Relaxed structures: P63/mcm Zr5Si3(10-10) on Fm-3m Co2FeAl(110)

1 cell of Zr5Si3(10-10) on 2 of Co2FeAl(110), with [0001] along [001]; the film is strained by +1.7% and −0.1% in the plane and −0.4% along its normal. The learned potential PET-MAD placed the film on the substrate, for up to three pairs of terminations. DFT then relaxed up to 6 Å on each side of the interface, with the rest of the substrate held and the rest of the film rigid, and the same atoms of each slab alone.

The interface (12 Al, 24 Co, 12 Fe, 12 Si and 20 Zr atoms), relaxed in r2SCAN+rVV10:
80
Lattice="0 5.6437 0 -7.9814 0 0 0 0 38.4" pbc="T T F"
Al -5.986 0 7.181
Al -1.995 0 7.181
Co -3.991 1.411 7.181
Co 0 1.411 7.181
Fe -5.986 2.822 7.181
Fe -1.995 2.822 7.181
Co -3.991 4.233 7.181
Co 0 4.233 7.181
Fe -3.991 0 9.177
Fe 0 0 9.177
Co -5.986 1.411 9.177
Co -1.995 1.411 9.177
Al -3.991 2.822 9.177
Al 0 2.822 9.177
Co -5.986 4.233 9.177
Co -1.995 4.233 9.177
Al -5.986 0 11.172
Al -1.995 0 11.172
Co -3.991 1.411 11.172
Co 0 1.411 11.172
Fe -5.986 2.822 11.172
Fe -1.995 2.822 11.172
Co -3.991 4.233 11.172
Co 0 4.233 11.172
Fe -7.979 0.004 13.163
Co -5.984 1.409 13.178
Co -1.998 1.413 13.17
Al -7.978 2.818 13.164
Al -3.993 2.826 13.164
Co -5.987 4.235 13.178
Co -1.992 4.231 13.169
Fe -3.993 5.639 13.162
Al -1.995 0 15.15
Al -5.985 0 15.19
Co -7.981 1.411 15.181
Co -3.998 1.401 15.158
Fe -5.985 2.822 15.19
Fe -1.994 2.822 15.156
Co -7.973 4.242 15.161
Co -3.99 4.233 15.18
Fe -3.992 0.058 17.144
Al -3.991 2.744 17.122
Al -7.978 2.898 17.126
Fe -7.977 5.586 17.146
Co -1.963 1.395 17.188
Co -2.028 4.247 17.187
Co -6.03 1.381 17.251
Co -5.935 4.264 17.254
Si -7.565 1.353 19.09
Si -4.378 4.289 19.088
Zr -1.983 2.82 19.473
Zr -1.981 5.641 19.497
Zr -4.88 1.435 19.722
Zr -7.063 4.204 19.72
Zr -7.934 1.401 21.719
Si -2.912 1.419 21.715
Zr -4.008 4.239 21.719
Si -1.05 4.221 21.715
Zr -4.964 1.411 23.481
Zr -6.978 4.23 23.48
Zr -1.98 2.819 24
Zr -1.979 5.641 24
Si -7.527 1.411 24.387
Si -4.415 4.232 24.387
Si -3.537 1.408 25.909
Si -0.424 4.232 25.907
Zr -5.971 2.82 26.296
Zr -5.971 5.642 26.297
Zr -0.975 1.408 26.845
Zr -2.987 4.228 26.844
Si -6.89 1.408 28.61
Zr -3.999 1.407 28.557
Zr -7.943 4.231 28.555
Si -5.051 4.231 28.61
Zr -0.969 1.411 30.392
Zr -2.989 4.237 30.386
Zr -5.973 2.821 30.85
Zr -5.97 0.002 30.85
Si -3.556 1.412 31.226
Si -0.404 4.233 31.225

The strained slab of P63/mcm Zr5Si3(10-10) alone (12 Si and 20 Zr atoms), relaxed in r2SCAN+rVV10:
32
Lattice="0 5.6437 0 -7.9814 0 0 0 0 25.6" pbc="T T F"
Si -7.543 1.41 6.713
Si -4.371 4.232 6.713
Zr -1.967 2.821 7.079
Zr -1.966 5.642 7.079
Zr -4.954 1.41 7.564
Zr -6.96 4.233 7.565
Si -2.887 1.41 9.34
Si -1.047 4.231 9.34
Zr -0.023 1.409 9.383
Zr -3.91 4.232 9.383
Zr -4.951 1.41 11.107
Zr -6.965 4.232 11.107
Zr -1.967 2.82 11.652
Zr -1.966 5.642 11.652
Si -7.514 1.412 12.039
Si -4.402 4.233 12.039
Si -3.524 1.409 13.56
Si -0.411 4.233 13.559
Zr -5.958 2.821 13.948
Zr -5.958 5.643 13.948
Zr -0.962 1.409 14.497
Zr -2.974 4.229 14.496
Zr -3.986 1.408 16.209
Zr -7.93 4.232 16.207
Si -6.877 1.409 16.262
Si -5.038 4.232 16.262
Zr -0.956 1.412 18.044
Zr -2.976 4.237 18.038
Zr -5.957 0.003 18.502
Zr -5.96 2.822 18.502
Si -3.543 1.413 18.878
Si -0.39 4.234 18.877

The interface (12 Al, 24 Co, 12 Fe, 12 Si and 20 Zr atoms), relaxed in r2SCAN+rVV10:
80
Lattice="0 5.6437 0 -7.9814 0 0 0 0 38.4" pbc="T T F"
Al -5.986 0 7.234
Al -1.995 0 7.234
Co -3.991 1.411 7.234
Co 0 1.411 7.234
Fe -5.986 2.822 7.234
Fe -1.995 2.822 7.234
Co -3.991 4.233 7.234
Co 0 4.233 7.234
Fe -3.991 0 9.229
Fe 0 0 9.229
Co -5.986 1.411 9.229
Co -1.995 1.411 9.229
Al -3.991 2.822 9.229
Al 0 2.822 9.229
Co -5.986 4.233 9.229
Co -1.995 4.233 9.229
Al -5.986 0 11.225
Al -1.995 0 11.225
Co -3.991 1.411 11.225
Co 0 1.411 11.225
Fe -5.986 2.822 11.225
Fe -1.995 2.822 11.225
Co -3.991 4.233 11.225
Co 0 4.233 11.225
Fe -3.992 0.002 13.22
Co -5.986 1.411 13.229
Co -1.993 1.414 13.218
Al -7.98 2.828 13.219
Al -3.992 2.816 13.22
Co -5.986 4.233 13.229
Co -1.997 4.23 13.217
Fe -7.98 5.642 13.22
Al -5.986 0.001 15.222
Co -7.964 1.414 15.213
Co -3.985 1.407 15.231
Fe -5.986 2.822 15.227
Fe -1.996 2.823 15.21
Co -4.008 4.232 15.214
Co -0.006 4.235 15.232
Al -1.996 5.642 15.192
Fe -7.95 0.052 17.207
Co -2.006 1.392 17.171
Al -7.956 2.753 17.219
Al -4.018 2.89 17.212
Co -1.986 4.249 17.183
Fe -4.02 5.593 17.214
Co -5.923 1.393 17.263
Co -6.05 4.253 17.264
Zr -3.049 1.389 19.409
Zr -0.91 4.282 19.413
Zr -5.974 0.011 19.644
Zr -5.973 2.833 19.624
Si -0.417 1.444 20.035
Si -3.545 4.227 20.02
Si -4.473 1.424 21.724
Si -7.47 4.241 21.726
Zr -1.981 0.012 22.061
Zr -1.982 2.835 22.062
Zr -7.02 1.421 22.585
Zr -4.921 4.246 22.58
Zr -3.945 1.424 24.366
Si -1.101 1.424 24.366
Si -2.864 4.245 24.367
Zr -0.018 4.244 24.367
Zr -6.984 1.423 26.113
Zr -4.96 4.246 26.114
Zr -1.982 0.014 26.668
Zr -1.98 2.835 26.667
Si -4.405 1.425 27.043
Si -7.54 4.245 27.043
Si -0.427 1.423 28.589
Si -3.538 4.243 28.587
Zr -5.972 0.012 28.909
Zr -5.973 2.833 28.91
Zr -2.989 1.422 29.524
Zr -0.976 4.247 29.524
Zr -7.779 1.426 31.177
Si -5.061 1.423 31.176
Si -6.888 4.246 31.18
Zr -4.166 4.248 31.173

The strained slab of P63/mcm Zr5Si3(10-10) alone (12 Si and 20 Zr atoms), relaxed in r2SCAN+rVV10:
32
Lattice="0 5.6437 0 -7.9814 0 0 0 0 25.6" pbc="T T F"
Zr -3.102 1.429 6.908
Zr -0.863 4.25 6.909
Zr -5.973 0.018 7.404
Si -0.446 1.428 7.445
Zr -5.973 2.839 7.404
Si -3.519 4.251 7.445
Si -4.437 1.428 9.269
Si -7.509 4.25 9.269
Zr -1.983 0.017 9.559
Zr -1.982 2.839 9.559
Zr -7.026 1.428 10.121
Zr -4.92 4.25 10.121
Zr -3.945 1.429 11.892
Si -1.101 1.429 11.892
Si -2.864 4.249 11.893
Zr -0.018 4.248 11.892
Zr -6.985 1.428 13.639
Zr -4.961 4.25 13.64
Zr -1.982 0.019 14.194
Zr -1.981 2.84 14.192
Si -4.406 1.43 14.568
Si -7.54 4.25 14.568
Si -0.427 1.428 16.114
Si -3.538 4.247 16.113
Zr -5.973 0.016 16.434
Zr -5.974 2.838 16.435
Zr -2.989 1.427 17.049
Zr -0.976 4.251 17.05
Zr -7.779 1.43 18.702
Si -5.061 1.428 18.702
Si -6.888 4.25 18.705
Zr -4.166 4.253 18.698

The interface (12 Al, 24 Co, 12 Fe, 12 Si and 20 Zr atoms), relaxed in r2SCAN+rVV10:
80
Lattice="0 5.6437 0 -7.9814 0 0 0 0 38.4" pbc="T T F"
Al -5.986 0 7.203
Al -1.995 0 7.203
Co -3.991 1.411 7.203
Co 0 1.411 7.203
Fe -5.986 2.822 7.203
Fe -1.995 2.822 7.203
Co -3.991 4.233 7.203
Co 0 4.233 7.203
Fe -3.991 0 9.198
Fe 0 0 9.198
Co -5.986 1.411 9.198
Co -1.995 1.411 9.198
Al -3.991 2.822 9.198
Al 0 2.822 9.198
Co -5.986 4.233 9.198
Co -1.995 4.233 9.198
Al -5.986 0 11.193
Al -1.995 0 11.193
Co -3.991 1.411 11.193
Co 0 1.411 11.193
Fe -5.986 2.822 11.193
Fe -1.995 2.822 11.193
Co -3.991 4.233 11.193
Co 0 4.233 11.193
Co -5.989 1.415 13.2
Co -1.995 1.411 13.168
Al -3.99 2.821 13.196
Al 0 2.821 13.203
Co -5.986 4.231 13.167
Co -1.992 4.226 13.2
Fe -3.99 5.643 13.19
Fe 0 5.643 13.203
Al -1.992 0.064 15.136
Al -5.989 5.576 15.136
Co -7.971 1.42 15.245
Co -4.005 1.405 15.214
Fe -1.989 2.776 15.168
Fe -5.991 2.864 15.166
Co -3.976 4.234 15.215
Co -0.01 4.219 15.245
Co -5.996 1.39 16.946
Co -1.983 4.252 16.949
Al -3.99 2.815 17.217
Fe -3.99 5.638 17.225
Fe -0.001 5.637 17.234
Co -1.98 1.378 17.311
Co -6 4.263 17.309
Al -7.977 2.816 17.358
Si -3.137 1.326 19.281
Zr -6.022 1.389 19.265
Zr -1.968 4.186 19.268
Si -4.849 4.272 19.282
Zr -1.015 1.375 20.945
Zr -6.972 4.219 20.945
Zr -3.995 2.799 21.47
Zr -3.991 5.62 21.517
Si -6.434 1.394 21.931
Si -1.553 4.199 21.933
Si -2.432 1.398 23.425
Si -5.554 4.199 23.425
Zr -0.002 2.797 23.83
Zr -0.003 5.619 23.827
Zr -5.005 1.384 24.37
Zr -2.982 4.209 24.37
Si -7.103 1.387 26.118
Zr -1.965 1.387 26.118
Zr -6.019 4.207 26.118
Si -0.884 4.208 26.119
Zr -5.015 1.388 27.85
Zr -2.973 4.21 27.851
Zr -0.002 2.797 28.435
Zr -0.003 5.62 28.436
Si -2.466 1.391 28.771
Si -5.522 4.21 28.772
Si -6.436 1.389 30.411
Si -1.548 4.21 30.413
Zr -3.995 2.803 30.68
Zr -3.993 5.62 30.678
Zr -1.058 1.39 31.113
Zr -6.928 4.209 31.115

The strained slab of P63/mcm Zr5Si3(10-10) alone (12 Si and 20 Zr atoms), relaxed in r2SCAN+rVV10:
32
Lattice="0 5.6437 0 -7.9814 0 0 0 0 25.6" pbc="T T F"
Zr -5.827 1.304 6.881
Si -3.107 1.303 6.861
Si -4.864 4.126 6.861
Zr -2.144 4.125 6.882
Zr -1.014 1.302 8.541
Zr -6.958 4.124 8.541
Zr -3.986 2.714 9.134
Zr -3.985 5.535 9.134
Si -6.432 1.303 9.479
Si -1.539 4.124 9.479
Si -2.424 1.304 11.026
Si -5.547 4.124 11.026
Zr -7.976 2.714 11.41
Zr -7.976 5.536 11.41
Zr -4.997 1.301 11.96
Zr -2.974 4.126 11.961
Si -7.095 1.304 13.709
Zr -1.957 1.304 13.709
Zr -6.011 4.124 13.709
Si -0.876 4.125 13.709
Zr -5.007 1.304 15.441
Zr -2.965 4.127 15.442
Zr -7.975 2.714 16.025
Zr -7.977 5.536 16.027
Si -2.458 1.308 16.362
Si -5.514 4.127 16.363
Si -6.428 1.305 18.002
Si -1.54 4.127 18.004
Zr -3.987 2.72 18.271
Zr -3.985 5.537 18.269
Zr -1.05 1.306 18.704
Zr -6.92 4.126 18.706
